Relaxed crystal structures

NaTlSnO4 (Pnma), relaxed in r2SCAN:
{"group": "Pnma", "cell": {"a": 10.045, "b": 3.215, "c": 11.431}, "sites": [["Na", "4c", 0.7595, 0.25, 0.6454], ["Tl", "4c", 0.408, 0.25, 0.103], ["Sn", "4c", 0.4495, 0.25, 0.6169], ["O", "4c", 0.172, 0.25, 0.1612], ["O", "4c", 0.1247, 0.25, 0.4715], ["O", "4c", 0.5576, 0.25, 0.7662], ["O", "4c", 0.4201, 0.25, 0.437]]}

Ca8PbSn3O16 (P2/m), relaxed in r2SCAN:
{"group": "P2/m", "cell": {"a": 9.729, "b": 6.596, "c": 5.765, "beta": 90.13}, "sites": [["Pb", "1a", 0, 0, 0], ["Sn", "1b", 0, 0.5, 0], ["Sn", "1g", 0.5, 0, 0.5], ["Sn", "1h", 0.5, 0.5, 0.5], ["Ca", "4o", 0.3201, 0.2512, 0.0711], ["Ca", "4o", 0.1835, 0.253, 0.5707], ["O", "4o", 0.0487, 0.2616, 0.2343], ["O", "4o", 0.452, 0.2501, 0.7262], ["O", "2m", 0.7996, 0, 0.141], ["O", "2m", 0.6927, 0, 0.637], ["O", "2n", 0.8056, 0.5, 0.1335], ["O", "2n", 0.6915, 0.5, 0.6357]]}

Li3BiSn2O8 (P43212), relaxed in r2SCAN:
{"group": "P4_32_12", "cell": {"a": 8.751, "c": 8.726}, "sites": [["Li", "8b", 0.7416, 0.996, 0.1207], ["Bi", "4a", 0.6088, 0.6088, 0], ["Sn", "8b", 0.3615, 0.8804, 0.9839], ["Li", "4a", 0.1371, 0.1371, 0], ["O", "8b", 0.6062, 0.8588, 0.9807], ["O", "8b", 0.1135, 0.3716, 0.9956], ["O", "8b", 0.1293, 0.8798, 0.0101], ["O", "8b", 0.3747, 0.641, 0.9962]]}

LiBiMg7Sn3O16 (P2), relaxed in r2SCAN:
{"group": "P2", "cell": {"a": 6.113, "b": 6.146, "c": 8.67, "beta": 89.17}, "sites": [["Li", "1a", 0, 0.2203, 0], ["Mg", "1b", 0, 0.7644, 0.5], ["Mg", "2e", 0.7777, -0.0015, 0.2508], ["Bi", "1c", 0.5, 0.2327, 0], ["Sn", "1d", 0.5, 0.7622, 0.5], ["Sn", "2e", 0.7753, 0.4979, 0.2497], ["Mg", "2e", 0.2471, 0.2488, 0.3801], ["Mg", "2e", 0.259, 0.7463, 0.1282], ["O", "2e", 0.2547, 0.005, 0.9903], ["O", "2e", 0.7469, 0.9824, 0.4919], ["O", "2e", 0.9878, 0.2513, 0.2496], ["O", "2e", 0.0074, 0.7456, 0.7422], ["O", "2e", 0.2597, 0.4837, 0.989], ["O", "2e", 0.7454, 0.5208, 0.4896], ["O", "2e", 0.5228, 0.2526, 0.2447], ["O", "2e", 0.4722, 0.7409, 0.7394]]}

LiMg7Sn3VO16 (P2), relaxed in r2SCAN:
{"group": "P2", "cell": {"a": 6.094, "b": 6.099, "c": 8.456, "beta": 90.02}, "sites": [["Li", "1a", 0, 0.2557, 0], ["Mg", "1b", 0, 0.7643, 0.5], ["Mg", "2e", 0.7683, 0.0032, 0.2498], ["V", "1c", 0.5, 0.211, 0], ["Sn", "1d", 0.5, 0.762, 0.5], ["Sn", "2e", 0.7663, 0.498, 0.2403], ["Mg", "2e", 0.2469, 0.2495, 0.3708], ["Mg", "2e", 0.2567, 0.7381, 0.1254], ["O", "2e", 0.2831, 0.0252, 1.0013], ["O", "2e", 0.7456, 0.9853, 0.4941], ["O", "2e", 0.9798, 0.2499, 0.2452], ["O", "2e", 0.0143, 0.7496, 0.7497], ["O", "2e", 0.2717, 0.4712, 0.9963], ["O", "2e", 0.7435, 0.5189, 0.489], ["O", "2e", 0.5135, 0.2525, 0.2234], ["O", "2e", 0.474, 0.7467, 0.7439]]}

LiBiZn7Sn3O16 (P2), relaxed in r2SCAN:
{"group": "P2", "cell": {"a": 6.121, "b": 6.163, "c": 8.631, "beta": 89.05}, "sites": [["Li", "1a", 0, 0.2218, 0], ["Zn", "1b", 0, 0.7697, 0.5], ["Zn", "2e", 0.7919, 0.9971, 0.2483], ["Bi", "1c", 0.5, 0.2276, 0], ["Sn", "1d", 0.5, 0.7641, 0.5], ["Sn", "2e", 0.7738, 0.4963, 0.2497], ["Zn", "2e", 0.2467, 0.251, 0.38], ["Zn", "2e", 0.2639, 0.7415, 0.1268], ["O", "2e", 0.2517, 0.0016, 0.9927], ["O", "2e", 0.7462, 0.9853, 0.4927], ["O", "2e", 0.9918, 0.2528, 0.2472], ["O", "2e", 0.0033, 0.7401, 0.7444], ["O", "2e", 0.2577, 0.4784, 0.9895], ["O", "2e", 0.7432, 0.521, 0.4894], ["O", "2e", 0.5225, 0.255, 0.245], ["O", "2e", 0.4715, 0.7387, 0.7398]]}

Li2PbMgSn2O8 (P43212), relaxed in r2SCAN:
{"group": "P4_32_12", "cell": {"a": 8.842, "c": 8.803}, "sites": [["Li", "8b", 0.7465, 0.9989, 0.1243], ["Pb", "4a", 0.613, 0.613, 0], ["Sn", "8b", 0.3673, 0.8801, 0.9905], ["Mg", "4a", 0.132, 0.132, 0], ["O", "8b", 0.607, 0.8674, 0.9811], ["O", "8b", 0.114, 0.3682, 0.9917], ["O", "8b", 0.1354, 0.8922, 0.0039], ["O", "8b", 0.3723, 0.645, 0.9898]]}

Li5BiMgSn5O16 (C2221), relaxed in r2SCAN:
{"group": "C222_1", "cell": {"a": 12.393, "b": 12.349, "c": 8.761}, "sites": [["Li", "8c", 0.8765, 0.1225, 0.1222], ["Li", "8c", 0.128, 0.6326, 0.3725], ["Bi", "4a", 0.6169, 0, 0], ["Sn", "4b", 0, 0.8877, 0.25], ["Sn", "8c", 0.6215, 0.2614, 0.9886], ["Sn", "8c", 0.2519, 0.879, 0.2362], ["Li", "4a", 0.123, 0, 0], ["Mg", "4b", 0, 0.3691, 0.25], ["O", "8c", 0.7344, 0.1264, 0.9837], ["O", "8c", 0.1254, 0.7646, 0.2313], ["O", "8c", 0.2446, 0.1304, 0.9938], ["O", "8c", 0.1271, 0.2618, 0.242], ["O", "8c", 0.505, 0.3728, 0.0148], ["O", "8c", 0.3776, 0.9907, 0.2594], ["O", "8c", 0.5092, 0.1295, 0.9897], ["O", "8c", 0.1296, 0.989, 0.2479]]}

LiBiMg7Sn3O16 (P1), relaxed in r2SCAN:
{"group": "P1", "cell": {"a": 6.146, "b": 6.127, "c": 8.684, "alpha": 89.97, "beta": 89.69, "gamma": 90.04}, "sites": [["Mg", "1a", 0, 0.228, 0], ["Mg", "1a", 0.0007, 0.7605, 0.4983], ["Mg", "1a", 0.7737, 0.9898, 0.2545], ["Mg", "1a", 0.2285, 0.9923, 0.7463], ["Bi", "1a", 0.4942, 0.2258, 0.0019], ["Sn", "1a", 0.4996, 0.7585, 0.4971], ["Sn", "1a", 0.772, 0.5002, 0.2528], ["Sn", "1a", 0.2312, 0.4961, 0.7486], ["Mg", "1a", 0.2469, 0.2442, 0.3754], ["Mg", "1a", 0.752, 0.2441, 0.6229], ["Li", "1a", 0.2499, 0.7422, 0.1335], ["Mg", "1a", 0.7456, 0.7395, 0.8715], ["O", "1a", 0.2478, 0.0047, 0.9877], ["O", "1a", 0.7495, 0.0046, 0.0069], ["O", "1a", 0.7472, 0.9798, 0.495], ["O", "1a", 0.2536, 0.9807, 0.5087], ["O", "1a", 0.9852, 0.2471, 0.2407], ["O", "1a", 0.0124, 0.2475, 0.7574], ["O", "1a", 0.0105, 0.7407, 0.7414], ["O", "1a", 0.9883, 0.742, 0.2621], ["O", "1a", 0.251, 0.4691, 0.9871], ["O", "1a", 0.7467, 0.4704, 0.0091], ["O", "1a", 0.7449, 0.5132, 0.4928], ["O", "1a", 0.2545, 0.5138, 0.5108], ["O", "1a", 0.5248, 0.2473, 0.2444], ["O", "1a", 0.4791, 0.2481, 0.756], ["O", "1a", 0.4758, 0.7377, 0.7387], ["O", "1a", 0.5305, 0.738, 0.2621]]}
